Relaxed structures: P-3m1 Hf2N2S(01-11) on P42/mnm TiO2(101)

2 cells of Hf2N2S(01-11) on 2 of TiO2(101), with [1-213] along [1-1-1]; the film is strained by +3.4% and −4.5% in the plane and +0.8% along its normal. The learned potential PET-MAD placed the film on the substrate, for up to three pairs of terminations. DFT then relaxed up to 6 Å on each side of the interface, with the rest of the substrate held and the rest of the film rigid, and the same atoms of each slab alone.

The interface (32 Hf, 32 N, 64 O, 16 S and 32 Ti atoms), relaxed in r2SCAN+rVV10:
176
Lattice="4.5875 5.4581 0 -4.5875 5.4581 0 0 0 56" pbc="T T F"
O 0.961 1.795 7.354
O -3.257 4.523 7.355
O 1.33 4.523 7.355
O 0.961 7.253 7.354
Ti 0.228 0.342 8.159
Ti -2.522 3.07 8.159
Ti 2.066 3.07 8.159
Ti 0.228 5.8 8.159
O -0.904 4.165 8.8
O -1.391 6.893 8.799
O 3.197 6.893 8.799
O -0.904 9.623 8.8
O 1.37 2.943 9.832
O -3.664 5.671 9.831
O 0.923 5.671 9.831
O 1.37 8.401 9.832
Ti -0.107 4.089 10.509
Ti -2.187 6.819 10.511
Ti 2.401 6.819 10.511
Ti -0.107 9.547 10.509
O -0.913 2.569 11.3
O -1.381 5.298 11.301
O 3.206 5.298 11.301
O -0.913 8.027 11.3
O 0.891 4.076 12.271
O -3.183 6.805 12.269
O 1.404 6.805 12.269
O 0.891 9.534 12.271
Ti 0 2.554 13.037
Ti -2.294 5.283 13.037
Ti 2.294 5.283 13.037
Ti 0 8.012 13.037
O -1.396 3.727 13.793
O -0.898 6.456 13.793
O 3.689 6.456 13.793
O -1.396 9.185 13.793
O 0.898 2.507 14.767
O -3.192 5.237 14.767
O 1.396 5.237 14.767
O 0.898 7.966 14.767
Ti 0 0.952 15.523
Ti -2.294 3.681 15.523
Ti 2.294 3.681 15.523
Ti 0 6.41 15.523
O -1.396 2.125 16.279
O -0.898 4.854 16.279
O 3.689 4.854 16.279
O -1.396 7.583 16.279
O 1.396 3.634 17.252
O -3.689 6.363 17.252
O 0.898 6.363 17.252
O 1.396 9.092 17.252
Ti 0 4.807 18.009
Ti -2.294 7.536 18.009
Ti 2.294 7.536 18.009
Ti 0 10.265 18.009
O -0.898 3.251 18.765
O -1.396 5.98 18.765
O 3.192 5.98 18.765
O -0.898 8.71 18.765
O 1.396 2.032 19.738
O -3.689 4.761 19.738
O 0.898 4.761 19.738
O 1.396 7.49 19.738
Ti 0 3.205 20.494
Ti -2.294 5.934 20.494
Ti 2.294 5.934 20.494
Ti 0 8.663 20.494
O -0.872 1.654 21.25
O -1.411 4.36 21.215
O -0.916 7.102 21.224
O 3.196 4.391 21.262
O 1.441 5.906 22.237
O 0.882 8.624 22.216
O 0.878 3.175 22.254
O -3.19 5.888 22.25
Ti -2.218 4.332 22.938
Ti 0.027 1.617 22.957
Ti 2.279 4.31 23.007
Ti 0.029 7.074 22.998
O -0.848 5.408 23.631
O -1.475 2.688 23.677
O -1.403 8.232 23.717
O 3.745 5.482 23.792
O 0.75 7.062 24.714
O 0.769 1.666 24.775
O -3.095 4.331 24.752
O 1.506 4.347 24.753
Ti -4.482 5.357 25.337
Ti -2.122 2.734 25.459
Ti 0.023 5.434 25.481
Ti -2.286 8.092 25.489
O -1.669 6.37 25.903
O -0.607 3.576 26.049
O -0.64 9.437 26.253
O 2.48 6.714 26.469
N 2.112 2.802 27.403
N 0.142 5.562 27.397
S 0.03 0.94 28.112
Hf 0.353 3.618 28.104
Hf -1.775 6.377 28.054
S -2.527 3.801 28.158
Hf 1.605 6.679 28.343
Hf -0.853 9.414 28.303
N -0.297 7.547 29.019
N 1.996 4.786 29.104
N -0.014 3.349 30.163
N -2.245 6.102 30.158
Hf 0.537 1.478 30.898
Hf -1.802 4.227 30.912
S 2.143 7.121 30.995
S -0.128 9.854 31.016
Hf 1.537 4.542 31.124
Hf -0.739 7.276 31.091
N 2.046 2.651 31.855
N -0.256 5.387 31.86
N 0.028 1.3 32.959
N -2.265 4.029 32.959
Hf -1.779 2.128 33.711
Hf -4.073 4.857 33.711
S 2.19 5.018 33.81
S -0.103 7.747 33.81
Hf 1.572 2.451 33.91
Hf -0.722 5.18 33.91
N -0.237 3.279 34.66
N -2.53 6.008 34.66
N 2.382 7.346 35.766
N 0.088 10.075 35.766
Hf 2.868 5.446 36.518
Hf 0.574 8.175 36.518
S 2.25 2.877 36.617
S -0.044 5.606 36.617
Hf -0.662 3.039 36.716
Hf -2.956 5.769 36.716
N -0.177 1.139 37.467
N -2.471 3.868 37.467
N 2.442 5.206 38.573
N 0.148 7.935 38.573
Hf 0.634 6.034 39.325
Hf -1.66 8.763 39.325
S 0.016 3.466 39.423
S -2.278 6.195 39.423
Hf -0.602 0.899 39.523
Hf -2.896 3.628 39.523
N 2.177 7.185 40.274
N -0.117 9.914 40.274
N 2.501 3.065 41.38
N 0.208 5.794 41.38
Hf 0.693 3.894 42.131
Hf -1.6 6.623 42.131
S 0.076 1.325 42.23
S -2.218 4.054 42.23
Hf 1.751 6.946 42.33
Hf -0.543 9.675 42.33
N 2.236 5.045 43.08
N -0.057 7.774 43.08
N 0.251 3.69 44.18
N -2.043 6.419 44.18
Hf 0.739 1.8 44.877
Hf -1.555 4.529 44.877
S 2.336 7.42 44.999
S 0.042 10.149 44.999
Hf 1.781 4.841 45.175
Hf -0.513 7.57 45.175
N 2.246 2.941 45.925
N -0.048 5.67 45.925
N 0.15 1.578 46.848
N -2.144 4.307 46.848
Hf -1.627 2.404 47.599
Hf -3.921 5.133 47.599
Hf 1.565 2.703 47.943
Hf -0.729 5.431 47.943
S 2.545 5.277 48.029
S 0.251 8.007 48.029
N -0.249 3.538 48.63
N -2.543 6.267 48.63

The strained slab of P-3m1 Hf2N2S(01-11) alone (32 Hf, 32 N and 16 S atoms), relaxed in r2SCAN+rVV10:
80
Lattice="4.5875 5.4581 0 -4.5875 5.4581 0 0 0 34.56" pbc="T T F"
N 0.208 5.585 6.672
N -2.086 8.314 6.672
S -0.32 1.124 7.21
S -2.614 3.853 7.21
Hf 0.697 3.705 7.35
Hf -1.597 6.434 7.35
Hf 1.589 6.729 7.687
Hf -0.705 9.459 7.687
N 2.104 4.826 8.435
N -0.189 7.555 8.435
N 0.017 3.435 9.369
N -2.277 6.164 9.369
Hf 0.496 1.549 10.133
Hf -1.798 4.278 10.133
S 2.206 7.169 10.299
S -0.088 9.898 10.299
Hf 1.53 4.593 10.412
Hf -0.764 7.322 10.412
N 2.019 2.704 11.119
N -0.275 5.433 11.119
N 0.025 1.349 12.218
N -2.268 4.078 12.218
Hf -1.782 2.177 12.97
Hf -4.076 4.906 12.97
S 2.187 5.067 13.068
S -0.106 7.796 13.068
Hf 1.569 2.5 13.168
Hf -0.725 5.229 13.168
N -0.24 3.328 13.919
N -2.533 6.057 13.919
N 2.379 7.395 15.025
N 0.085 10.124 15.025
Hf 2.865 5.495 15.777
Hf 0.571 8.224 15.777
S 2.247 2.926 15.875
S -0.047 5.655 15.875
Hf -0.665 3.088 15.975
Hf -2.959 5.817 15.975
N -0.18 1.188 16.726
N -2.474 3.917 16.726
N 2.439 5.255 17.831
N 0.145 7.984 17.831
Hf 0.631 6.083 18.583
Hf -1.663 8.812 18.583
S 0.013 3.515 18.682
S -2.28 6.244 18.682
Hf -0.605 0.948 18.781
Hf -2.899 3.677 18.781
N 2.174 7.234 19.532
N -0.12 9.963 19.532
N 2.498 3.114 20.638
N 0.205 5.843 20.638
Hf 0.691 3.943 21.39
Hf -1.603 6.672 21.39
S 0.073 1.374 21.488
S -2.221 4.103 21.488
Hf 1.748 6.995 21.588
Hf -0.546 9.723 21.588
N 2.233 5.094 22.339
N -0.06 7.823 22.339
N 0.248 3.739 23.439
N -2.046 6.468 23.439
Hf 0.736 1.849 24.135
Hf -1.558 4.578 24.135
S 2.333 7.469 24.257
S 0.039 10.198 24.257
Hf 1.778 4.89 24.433
Hf -0.516 7.619 24.433
N 2.243 2.99 25.184
N -0.051 5.719 25.184
N 0.147 1.627 26.107
N -2.147 4.356 26.107
Hf -1.63 2.453 26.857
Hf -3.924 5.182 26.857
Hf 1.562 2.752 27.201
Hf -0.732 5.481 27.201
S 2.542 5.327 27.288
S 0.248 8.056 27.288
N -0.252 3.587 27.889
N -2.546 6.316 27.889
